Relaxed structures from a DFT study of these cases:
- Al on Ga's site with added H near the interface of amorphous Al2O3 on amorphous InGaZnO4
- Al on Ga's site near the interface of amorphous Al2O3 on amorphous InGaZnO4

They can include metastable forms and reference structures, such as a clean host or a free molecule. Learned potentials proposed many of the starting structures, and made any amorphous part.

A periodic cell (Al53Ga19HIn20O158Zn20, charge +1), relaxed in r2SCAN:
271
Lattice="11 0 0 0 11 0 0 0 25.6374" pbc="T T T"
O 7.551 9.489 0.245
O 0.269 9.915 0.244
Ga 8.294 3.715 0.305
In 2.561 3.92 0.53
Zn 6.904 0.269 0.634
Zn 3.539 0.556 0.67
O 5.702 7.181 0.69
In 9.402 9.089 1.036
Ga 5.69 5.288 1.103
O 8.98 5.294 1.051
In 10.96 6.116 1.128
In 3.556 7.472 1.071
O 1.378 7.719 1.133
O 5.886 3.235 1.195
O 3.837 5.362 1.341
O 9.078 2.629 1.615
O 3.332 9.819 1.577
O 3.131 2.174 1.701
Zn 10.989 2.868 1.681
O 0.422 0.943 1.759
Zn 1.457 9.638 1.848
O 0.958 4.456 2.153
O 5.875 0.319 2.349
O 9.636 7.502 2.481
O 8.863 10.52 2.55
Ga 5.821 2.144 2.609
O 6.407 5.551 2.905
Zn 8.465 5.753 2.892
Ga 10.434 0.267 3.138
O 4.287 7.658 3.099
In 4.283 9.803 3.42
Ga 2.912 2.026 3.509
Zn 8.883 2.845 3.517
O 0.463 9.694 3.548
O 1.071 6.655 3.664
O 7.176 2.095 3.907
O 4.644 2.761 3.927
Ga 10.748 7.903 3.882
Ga 1.352 4.796 3.978
Zn 4.989 4.752 4.106
In 7.373 10.897 4.087
O 1.522 2.9 4.249
O 9.382 4.548 4.196
O 3.164 0.372 4.309
Zn 2.856 7.106 4.252
In 6.153 7.303 4.268
O 6.054 9.338 4.354
O 10.063 1.444 4.506
O 3.182 5.183 4.674
O 8.076 6.958 5.026
O 2.962 8.776 5.236
Zn 1.314 9.689 5.422
Ga 5.831 2.503 5.51
O 6.322 4.264 5.576
Zn 0.245 2.938 5.716
O 10.814 8.175 5.695
O 8.582 10.119 5.669
O 0.768 4.889 5.837
O 6.273 0.745 5.854
In 8.457 5.064 5.95
Zn 4.071 0.486 6.003
O 5.204 6.687 6.071
In 9.747 0.584 6.475
O 4.196 2.334 6.603
In 8.867 8.25 6.662
In 2.739 4.715 6.751
Zn 0.41 6.604 6.764
O 0.683 10.831 6.806
In 3.97 8.052 6.952
H 2.297 2.097 7.197
O 9.951 2.577 7.165
O 4.541 10.121 7.203
O 1.672 2.829 7.294
Zn 5.871 5.325 7.378
O 9.573 6.323 7.405
O 2.245 6.751 7.487
In 6.689 10.713 7.657
O 7.664 4.427 7.79
O 7.223 8.693 7.835
O 4.227 4.452 8.162
O 8.618 0.441 8.313
Al 0.604 10.197 8.439
Ga 4.449 2.532 8.507
O 6.176 1.817 8.557
In 8.154 2.556 8.58
O 10.307 9 8.577
In 0.344 2.76 8.973
Zn 8.75 5.49 9.045
Ga 4.085 10.15 9.021
O 4.302 8.254 9.052
O 2.086 9.576 9.131
O 3.537 0.964 9.23
O 6.066 6.06 9.258
Zn 2.253 7.481 9.402
O 0.256 0.643 9.486
O 9.583 3.716 9.723
In 6.405 8.096 9.656
O 5.891 10.301 9.753
O 1.722 3.855 10.019
Ga 4.713 5.18 10.136
Ga 10.064 7.919 10.073
O 8.425 7.017 10.234
O 0.533 6.872 10.325
In 9.414 0.14 10.443
O 4.584 3.3 10.38
Zn 6.048 1.211 10.492
O 7.977 1.647 10.634
Zn 2.261 10.998 10.59
O 3.245 6.318 10.658
Ga 2.939 3.018 11.207
O 9.755 9.308 11.304
In 1.173 5.282 11.594
O 2.143 1.479 11.714
In 9.141 2.947 11.789
O 3.198 9.644 11.755
O 5.47 5.808 11.944
Zn 7.531 6.297 11.943
Ga 4.265 7.287 11.914
O 5.761 8.453 11.99
O 5.246 1.166 12.225
O 0.006 3.562 12.326
O 10.076 0.959 12.383
Zn 4.94 10.291 12.41
O 8.161 4.611 12.477
O 2.814 4.231 12.57
Ga 0.828 1.291 12.936
Ga 9.755 8.915 13.109
O 8.233 7.777 13.206
Ga 2.23 9.143 13.269
Zn 4.412 4.786 13.391
O 3.256 7.46 13.396
O 0.507 8.274 13.392
O 0.443 5.62 13.579
Ga 6.002 1.948 13.664
O 7.872 2.159 13.744
Ga 6.622 8.436 13.78
O 1.418 10.771 13.845
O 5.908 3.752 13.991
Al 0.009 3.995 14.124
Al 7.724 4.084 14.101
O 6.229 10.199 14.074
O 0.615 2.306 14.415
Al 0.586 6.976 14.607
O 9.474 9.979 14.576
In 9.352 1.087 14.848
O 9.37 3.836 14.91
O 7.4 5.614 15.045
O 3.05 9.264 15.055
O 5.676 7.632 15.231
O 4.103 5.706 15.25
Al 3.61 7.539 15.263
O 5.337 1.45 15.365
O 1.958 6.772 15.637
O 10.166 7.264 15.596
Al 1.872 10.471 15.575
O 3.038 3.378 15.749
Al 6.18 10.928 15.69
Al 5.77 5.744 15.845
O 0.681 4.272 15.944
Al 2.443 5.049 16.013
Al 8.606 6.509 16.041
Al 1.351 2.519 16.087
Al 9.79 9.006 16.07
O 7.825 0.321 16.243
O 2.195 1.002 16.289
O 8.141 8.266 16.339
Al 4.569 2.761 16.374
O 0.427 9.703 16.354
O 10.457 1.894 16.588
Al 9.698 3.572 16.722
O 5.682 4.137 16.759
O 5.498 9.759 16.802
Al 6.482 8.239 16.954
O 8.87 5.175 17.206
O 7.994 2.839 17.272
O 3.905 7.678 17.256
O 6.594 6.413 17.386
Al 7.202 4.368 17.643
O 2.704 10.19 17.709
Al 7.858 1.17 17.801
O 2.473 5.228 17.792
Al 4.148 9.318 17.845
O 4.26 1.953 17.901
O 1.509 2.616 18.033
Al 2.602 1.068 18.132
Al 0.963 9.616 18.064
Al 2.694 6.884 18.314
O 10.286 3.554 18.503
O 1.34 7.971 18.53
O 10.15 9.124 18.535
O 6.437 0.546 18.642
Al 10.841 1.812 18.632
Al 1.137 4.33 18.649
O 6.722 8.522 18.725
O 0.834 0.235 18.819
O 9.272 0.846 18.794
O 0.097 5.776 18.882
Al 9.43 5.082 19.222
Al 7.176 6.812 19.174
O 7.43 4.78 19.348
O 8.918 6.865 19.335
Al 10.672 7.469 19.267
Al 5.078 1.543 19.461
O 4.52 9.361 19.631
Al 9.445 10.318 19.66
Al 6.346 9.991 19.8
O 3.304 0.925 19.879
O 3.424 6.75 19.924
O 1.869 4.259 20.335
O 0.426 1.945 20.434
O 5.955 2.829 20.446
O 5.915 6.416 20.368
O 7.96 10.188 20.517
Al 0.946 0.225 20.71
Al 4.807 7.788 20.74
Al 6.122 4.648 20.805
O 2.046 9.783 20.846
O 5.531 0.38 20.876
O 9.751 4.731 20.942
Al 3.73 10.51 20.937
O 0.087 7.503 20.995
Al 2.927 5.498 21.061
O 10.422 10.383 21.081
Al 1.283 3.015 21.473
O 6.16 8.805 21.469
O 4.352 4.601 21.653
Al 6.567 1.683 21.815
Al 0.032 5.805 21.815
Al 1.642 8.194 21.771
O 3.582 8.234 22.013
Al 7.563 9.627 22.143
O 8.242 2.353 22.241
O 1.796 6.295 22.154
O 7.171 4.872 22.307
Al 8.857 4.209 22.392
O 0.975 0.498 22.527
O 2.675 2.475 22.506
O 0.416 3.986 22.633
O 3.842 10.941 22.757
Al 4.118 3.395 22.936
Al 10.59 10.256 22.87
O 6.959 0.117 23.009
O 9.036 9.088 22.994
O 5.593 2.43 23.128
O 9.759 5.952 23.089
Al 2.447 0.869 23.306
O 0.755 8.88 23.275
O 5.011 6.445 23.641
Al 4.129 7.912 23.638
Al 6.567 5.764 23.725
Al 5.323 10.832 23.739
Al 9.257 7.472 23.765
Al 8.693 1.726 23.854
O 9.983 0.533 24.192
O 9.311 3.534 24.199
O 7.564 7.173 24.214
Al 0.1 3.923 24.332
O 5.34 9.13 24.265
O 4.041 3.474 24.71
O 2.815 8.048 24.773
O 2.134 0.542 24.968
Al 5.709 2.672 25.02
Al 1.034 8.404 25.008
O 6.676 4.596 25.096
O 5.182 0.827 25.223
O 7.494 1.958 25.17
O 1.011 5.142 25.193
O 10.262 7.668 25.221
Al 6.536 8.224 25.22
O 0.575 2.575 25.369
Al 0.43 0.744 25.514

A periodic cell (Al53Ga19HIn20O158Zn20, charge +1), relaxed in r2SCAN:
271
Lattice="11 0 0 0 11 0 0 0 25.6374" pbc="T T T"
O 7.563 9.476 0.217
O 0.273 9.908 0.244
Ga 8.299 3.748 0.31
In 2.572 3.931 0.506
Zn 6.942 0.251 0.666
Zn 3.545 0.523 0.67
O 5.701 7.194 0.681
In 9.4 9.075 1.033
Ga 5.688 5.3 1.071
O 8.969 5.318 1.111
In 3.57 7.504 1.086
O 5.834 3.221 1.17
In 10.947 6.13 1.172
O 1.383 7.711 1.151
O 3.834 5.376 1.325
O 9.078 2.65 1.607
Zn 10.981 2.886 1.636
O 3.318 9.826 1.633
O 0.412 0.961 1.742
O 3.096 2.175 1.668
Zn 1.442 9.631 1.853
O 0.929 4.455 2.197
O 5.817 0.269 2.356
O 8.783 10.598 2.438
O 9.638 7.546 2.533
Ga 5.757 2.105 2.557
O 6.381 5.549 2.865
Zn 8.441 5.811 2.959
Ga 10.355 0.291 3.068
O 4.264 7.694 3.105
Ga 2.838 1.996 3.46
Zn 8.831 2.876 3.496
O 0.393 9.732 3.528
In 4.212 9.867 3.533
O 1.015 6.687 3.748
O 7.131 2.088 3.812
O 4.589 2.666 3.909
Zn 4.974 4.681 3.961
Ga 1.313 4.847 3.996
Ga 10.715 7.982 3.976
In 7.338 10.892 4.072
O 2.884 0.367 4.28
O 9.366 4.532 4.261
Zn 2.839 7.1 4.269
In 6.016 7.316 4.272
O 1.631 2.988 4.382
O 10.089 1.452 4.476
O 5.973 9.389 4.503
O 3.193 5.171 4.571
O 7.92 6.873 4.961
O 2.897 8.817 5.145
Zn 1.539 10.185 5.119
O 8.725 9.989 5.396
Ga 5.8 2.419 5.476
O 6.19 4.242 5.518
Zn 0.152 2.885 5.672
O 10.642 8.11 5.784
O 6.74 0.928 5.974
O 0.862 4.859 5.962
In 8.274 4.979 5.951
O 5.062 6.806 6.115
In 9.668 0.495 6.395
In 2.833 4.012 6.375
In 8.646 8.189 6.547
O 4.241 2.324 6.596
Zn 0.285 6.515 6.73
O 0.697 10.656 6.835
In 3.868 8.264 6.913
Zn 2.886 0.92 7.048
O 9.793 2.558 7.063
O 1.564 2.447 7.188
O 4.201 10.374 7.258
Zn 5.659 5.369 7.356
O 9.39 6.279 7.38
O 1.697 7.709 7.614
In 6.404 10.792 7.644
O 7.45 4.384 7.789
O 7.072 8.781 7.784
Al 0.807 9.237 7.932
O 4.017 4.487 8.034
O 8.496 0.361 8.161
H 0.332 0.655 8.485
In 8.125 2.522 8.51
Ga 4.471 2.7 8.571
O 6.125 1.847 8.676
In 0.297 3.147 8.747
O 10.213 9.037 8.694
Zn 8.521 5.498 9.027
O 4.205 8.301 9.014
O 3.4 1.117 9.121
O 5.967 6.091 9.245
O 1.956 9.755 9.245
Ga 3.935 10.186 9.163
O 0.111 1.005 9.374
Zn 2.266 7.547 9.547
O 9.485 3.774 9.639
In 6.333 8.123 9.647
O 5.76 10.338 9.761
O 1.702 3.918 10.009
In 9.367 10.855 10.012
Zn 1.851 0.365 10.249
O 8.342 7.051 10.233
Ga 10.016 7.872 10.17
Ga 4.729 5.283 10.33
O 4.553 3.419 10.383
O 0.515 6.89 10.384
Zn 6.174 1.189 10.555
O 8.145 1.47 10.567
O 3.238 6.404 10.741
Ga 2.897 3.037 11.188
O 9.793 9.347 11.335
In 1.196 5.324 11.638
O 2.154 1.448 11.699
In 9.187 2.841 11.768
O 3.368 9.391 11.787
O 5.462 5.927 12.004
Zn 7.547 6.29 11.989
Ga 4.241 7.507 11.952
O 5.896 8.491 11.952
O 5.245 1.2 12.206
O 10.967 3.663 12.28
O 8.13 4.539 12.388
Zn 4.989 10.315 12.421
O 2.847 4.251 12.538
O 10.129 1.025 12.709
Ga 0.931 1.266 13.055
O 8.31 7.765 13.218
Ga 9.809 8.95 13.152
Ga 2.298 9.11 13.31
Zn 4.375 4.902 13.429
O 0.556 8.28 13.425
O 3.276 7.368 13.482
Ga 5.944 2.023 13.664
O 7.806 2.172 13.713
O 0.561 5.626 13.654
Ga 6.697 8.44 13.774
O 1.561 10.756 13.889
O 5.887 3.826 13.991
Al 7.752 4.066 14.05
Al 0.066 4 14.085
O 6.252 10.196 14.059
O 0.985 2.506 14.345
O 9.509 9.943 14.645
Al 0.645 6.996 14.669
In 9.314 1.067 14.785
O 9.429 3.785 14.84
O 7.474 5.594 15.02
O 3.15 9.247 15.081
O 5.74 7.617 15.217
O 4.143 5.705 15.324
Al 3.668 7.521 15.313
O 5.321 1.455 15.351
O 10.218 7.252 15.648
Al 1.982 10.45 15.634
O 1.998 6.789 15.729
Al 6.183 10.935 15.667
O 3.081 3.413 15.821
Al 5.84 5.704 15.824
Al 1.42 2.528 16.087
O 0.671 4.275 16.062
Al 2.465 5.061 16.075
Al 8.645 6.503 16.053
Al 9.849 8.991 16.145
O 7.821 0.327 16.212
O 2.269 1.009 16.302
Al 4.606 2.767 16.397
O 8.183 8.256 16.354
O 0.516 9.669 16.355
O 10.538 1.873 16.471
Al 9.814 3.57 16.668
O 5.757 4.107 16.756
O 5.538 9.758 16.793
Al 6.518 8.228 16.936
O 8.076 2.809 17.242
O 8.926 5.144 17.186
O 3.971 7.67 17.29
O 6.655 6.398 17.361
Al 7.281 4.323 17.624
O 2.756 10.177 17.697
Al 7.898 1.153 17.775
O 2.525 5.22 17.848
O 4.313 1.947 17.919
Al 4.207 9.314 17.857
Al 2.653 1.066 18.14
O 1.547 2.588 18.054
Al 1.019 9.597 18.065
Al 2.741 6.883 18.333
O 10.323 3.516 18.493
O 10.172 9.1 18.477
O 6.488 0.535 18.647
Al 10.889 1.791 18.636
Al 1.16 4.313 18.637
O 1.38 7.961 18.56
O 9.326 0.81 18.748
O 6.742 8.505 18.716
O 0.876 0.207 18.824
O 0.121 5.755 18.873
Al 7.205 6.791 19.148
Al 9.461 5.054 19.205
O 7.468 4.752 19.33
O 8.946 6.846 19.317
Al 10.7 7.444 19.253
Al 5.128 1.526 19.468
O 4.556 9.352 19.641
Al 9.48 10.291 19.633
Al 6.385 9.975 19.796
O 3.348 0.907 19.882
O 3.458 6.746 19.947
O 1.873 4.25 20.344
O 0.446 1.917 20.442
O 5.952 6.397 20.354
O 5.994 2.813 20.456
O 8.001 10.169 20.508
Al 0.974 0.201 20.711
Al 4.843 7.77 20.749
Al 6.156 4.632 20.791
O 5.574 0.363 20.881
O 9.773 4.718 20.934
O 2.08 9.769 20.851
Al 3.765 10.494 20.943
O 0.111 7.488 20.985
Al 2.948 5.48 21.061
O 10.454 10.346 21.061
Al 1.291 3.003 21.474
O 6.199 8.786 21.469
O 4.377 4.582 21.643
Al 6.599 1.668 21.821
Al 0.053 5.794 21.803
Al 1.668 8.178 21.768
O 3.61 8.227 22.019
Al 7.594 9.62 22.138
O 1.817 6.282 22.157
O 8.269 2.346 22.254
O 7.193 4.858 22.305
Al 8.882 4.199 22.388
O 0.991 0.471 22.529
O 2.686 2.459 22.5
O 0.423 3.972 22.639
O 3.867 10.937 22.758
Al 4.136 3.373 22.919
Al 10.608 10.236 22.86
O 6.989 0.105 23.013
O 9.062 9.079 22.992
O 5.608 2.405 23.13
O 9.784 5.943 23.084
Al 2.463 0.853 23.302
O 0.768 8.857 23.276
O 5.027 6.435 23.642
Al 4.139 7.901 23.645
Al 6.584 5.756 23.714
Al 5.348 10.825 23.741
Al 9.277 7.462 23.762
Al 8.704 1.721 23.873
O 9.999 0.529 24.19
O 9.315 3.542 24.217
O 7.581 7.163 24.203
Al 0.103 3.933 24.335
O 5.349 9.122 24.257
O 4.051 3.469 24.691
O 2.825 8.048 24.784
O 2.145 0.526 24.964
Al 5.708 2.641 25.019
Al 1.041 8.391 25.014
O 6.697 4.608 25.106
O 5.194 0.805 25.234
O 7.499 1.952 25.182
O 0.997 5.144 25.227
O 10.269 7.654 25.229
Al 6.546 8.215 25.203
O 0.593 2.575 25.352
Al 0.439 0.739 25.499

A periodic cell (Al53Ga19HIn20O158Zn20, charge +1), relaxed in r2SCAN:
271
Lattice="11 0 0 0 11 0 0 0 25.6374" pbc="T T T"
O 7.537 9.446 0.229
O 0.266 9.873 0.24
Ga 8.271 3.721 0.308
In 2.545 3.908 0.446
Zn 6.912 0.225 0.677
Zn 3.522 0.522 0.693
O 5.663 7.173 0.701
In 9.381 9.052 1.038
Ga 5.651 5.271 1.077
O 8.914 5.302 1.109
In 10.872 6.102 1.052
In 3.536 7.473 1.121
O 5.796 3.205 1.17
O 1.348 7.657 1.173
O 3.789 5.338 1.347
O 9.055 2.65 1.626
Zn 10.951 2.835 1.606
O 0.375 0.921 1.728
O 3.035 2.173 1.696
O 3.292 9.823 1.664
Zn 1.418 9.591 1.855
O 0.945 4.441 2.036
O 5.795 0.276 2.367
O 8.759 10.567 2.433
O 9.672 7.491 2.514
Ga 5.742 2.11 2.574
O 6.347 5.532 2.862
Zn 8.426 5.785 2.984
Ga 10.339 0.235 3.071
O 4.185 7.661 3.15
Ga 2.814 2.008 3.498
Zn 8.848 2.861 3.531
O 0.384 9.673 3.532
In 4.147 9.862 3.575
Ga 1.51 4.828 3.72
O 7.12 2.102 3.822
O 4.567 2.671 3.927
Zn 4.98 4.671 4.002
O 1.026 6.57 3.956
Ga 10.714 7.904 3.981
In 7.301 10.887 4.07
O 2.825 0.397 4.337
O 9.39 4.528 4.28
In 5.985 7.308 4.257
O 1.556 3.088 4.353
Zn 2.851 7.101 4.448
O 10.101 1.421 4.453
O 5.934 9.379 4.482
O 3.173 5.139 4.65
O 7.89 6.854 4.925
O 2.889 8.863 5.197
Zn 1.47 10.178 5.165
O 8.703 9.985 5.361
Ga 5.835 2.444 5.496
O 6.215 4.269 5.514
Zn 0.179 2.831 5.68
O 10.596 8.051 5.772
O 6.734 0.919 5.975
In 8.311 4.973 5.98
O 4.992 6.822 6.103
In 9.612 0.503 6.389
In 2.818 4.035 6.509
In 8.588 8.199 6.506
O 4.303 2.402 6.629
O 0.58 10.637 6.819
O 0.849 4.779 6.851
Zn 0.258 6.584 6.876
Zn 2.993 0.94 7.013
O 9.738 2.603 6.968
In 3.897 8.331 6.972
O 1.599 2.309 7.109
Zn 5.681 5.407 7.348
O 4.231 10.419 7.311
O 9.294 6.351 7.407
O 1.7 7.832 7.667
In 6.42 10.842 7.7
O 7.433 4.387 7.795
O 7.034 8.811 7.77
Al 0.82 9.352 8.025
O 4.077 4.532 8.111
O 8.512 0.383 8.185
H 0.259 0.907 8.4
In 8.194 2.556 8.528
Ga 4.546 2.74 8.618
In 0.351 3.474 8.567
O 6.186 1.875 8.7
O 10.24 9.113 8.792
O 3.478 1.198 9.138
Zn 8.44 5.557 9.05
O 4.201 8.352 9.065
O 6.013 6.151 9.234
Ga 3.924 10.242 9.248
O 0.06 1.209 9.309
O 1.974 9.922 9.279
O 9.521 3.875 9.603
Zn 2.279 7.561 9.563
In 6.36 8.182 9.68
O 5.771 10.376 9.808
O 1.741 3.94 10.015
In 9.451 10.921 10.047
Zn 1.798 0.663 10.087
Ga 10.026 7.919 10.232
Ga 4.758 5.319 10.297
O 8.347 7.109 10.272
O 4.616 3.456 10.43
O 0.532 6.929 10.412
Zn 6.229 1.232 10.586
O 8.192 1.528 10.568
O 3.264 6.418 10.743
Ga 2.938 3.082 11.205
O 9.784 9.39 11.391
O 2.213 1.477 11.698
In 9.256 2.908 11.72
In 1.234 5.354 11.653
O 3.422 9.38 11.789
O 5.492 5.951 11.991
Zn 7.568 6.316 12.011
Ga 4.272 7.525 11.957
O 5.941 8.504 11.967
O 5.281 1.215 12.221
O 0.018 3.695 12.291
O 8.166 4.562 12.39
Zn 5.027 10.33 12.42
O 2.865 4.277 12.568
O 10.161 1.056 12.669
Ga 0.965 1.286 13.025
Ga 9.832 8.971 13.194
O 8.344 7.769 13.264
Ga 2.323 9.12 13.294
Zn 4.413 4.928 13.413
O 0.58 8.296 13.443
O 3.295 7.37 13.482
Ga 5.971 2.041 13.677
O 7.829 2.188 13.728
O 0.582 5.648 13.676
Ga 6.726 8.454 13.79
O 1.586 10.77 13.862
O 5.915 3.847 13.989
Al 7.783 4.073 14.047
Al 0.094 4.016 14.097
O 6.277 10.206 14.067
O 0.978 2.496 14.353
Al 0.665 7.019 14.691
O 9.535 9.966 14.684
In 9.339 1.084 14.771
O 9.454 3.8 14.846
O 7.495 5.598 15.027
O 3.168 9.258 15.076
O 5.752 7.62 15.218
O 4.156 5.71 15.324
Al 3.685 7.529 15.31
O 5.335 1.464 15.355
Al 1.992 10.463 15.601
O 2.02 6.801 15.748
O 10.243 7.272 15.68
Al 6.2 10.945 15.671
O 3.092 3.414 15.82
Al 5.853 5.704 15.816
Al 8.667 6.516 16.048
Al 1.434 2.529 16.088
O 0.691 4.278 16.07
Al 2.487 5.066 16.072
O 7.834 0.344 16.214
Al 9.863 9.008 16.2
O 2.283 1.007 16.3
O 0.552 9.674 16.345
Al 4.616 2.771 16.396
O 8.188 8.26 16.356
O 10.549 1.877 16.485
Al 9.823 3.576 16.67
O 5.765 4.11 16.751
O 5.554 9.764 16.795
Al 6.523 8.225 16.933
O 8.086 2.824 17.25
O 8.938 5.155 17.192
O 3.985 7.679 17.295
O 6.654 6.395 17.364
Al 7.285 4.339 17.617
O 2.783 10.191 17.721
Al 7.903 1.166 17.773
O 2.539 5.221 17.849
O 4.323 1.953 17.919
Al 4.227 9.319 17.86
Al 1.052 9.605 18.048
Al 2.668 1.069 18.136
O 1.558 2.584 18.053
Al 2.745 6.889 18.323
O 10.162 9.105 18.423
O 10.337 3.521 18.491
Al 10.894 1.787 18.617
Al 1.165 4.313 18.623
O 1.383 7.97 18.558
O 6.495 0.541 18.651
O 9.327 0.813 18.748
O 6.74 8.506 18.717
O 0.875 0.2 18.819
O 0.13 5.76 18.869
Al 7.204 6.791 19.148
Al 9.464 5.062 19.186
Al 10.703 7.449 19.235
O 7.463 4.762 19.327
O 8.949 6.856 19.307
Al 5.134 1.533 19.465
Al 9.479 10.285 19.613
O 4.562 9.356 19.652
Al 6.388 9.978 19.791
O 3.355 0.92 19.885
O 3.452 6.751 19.946
O 1.873 4.24 20.334
O 0.441 1.902 20.432
O 5.951 6.403 20.362
O 5.992 2.817 20.458
O 8.004 10.162 20.504
Al 0.97 0.189 20.701
Al 6.156 4.636 20.784
Al 4.837 7.772 20.755
O 5.58 0.367 20.884
O 9.754 4.726 20.916
O 2.09 9.768 20.854
Al 3.768 10.507 20.936
Al 2.939 5.476 21.049
O 0.105 7.494 20.972
O 10.457 10.319 21.044
Al 1.284 2.993 21.455
O 6.19 8.789 21.483
O 4.369 4.581 21.641
Al 6.593 1.669 21.817
Al 0.033 5.795 21.781
Al 1.667 8.168 21.758
O 3.598 8.199 22.034
O 1.796 6.263 22.145
Al 7.588 9.62 22.134
O 8.263 2.332 22.25
O 7.186 4.845 22.305
Al 8.881 4.186 22.375
O 0.978 0.455 22.527
O 2.669 2.451 22.5
O 0.373 3.935 22.605
Al 10.603 10.215 22.845
O 3.864 10.933 22.755
Al 4.128 3.36 22.902
O 6.989 0.101 23.027
O 9.053 9.066 22.984
O 5.6 2.394 23.13
O 9.766 5.933 23.069
Al 2.452 0.839 23.299
O 0.766 8.841 23.271
Al 6.569 5.732 23.716
O 5.014 6.42 23.67
Al 9.248 7.448 23.742
Al 4.12 7.883 23.663
Al 5.339 10.81 23.745
Al 8.678 1.69 23.869
O 9.985 0.506 24.188
O 9.294 3.521 24.222
O 7.563 7.142 24.214
Al 0.081 3.891 24.301
O 5.329 9.108 24.269
O 4.037 3.453 24.677
O 2.81 8.028 24.811
O 2.139 0.505 24.964
Al 5.694 2.627 25.017
Al 1.03 8.373 25.009
O 6.667 4.58 25.105
O 0.971 5.136 25.14
O 5.173 0.793 25.24
O 7.483 1.934 25.191
O 10.245 7.645 25.208
Al 6.516 8.186 25.213
O 0.591 2.55 25.334
Al 0.428 0.705 25.487
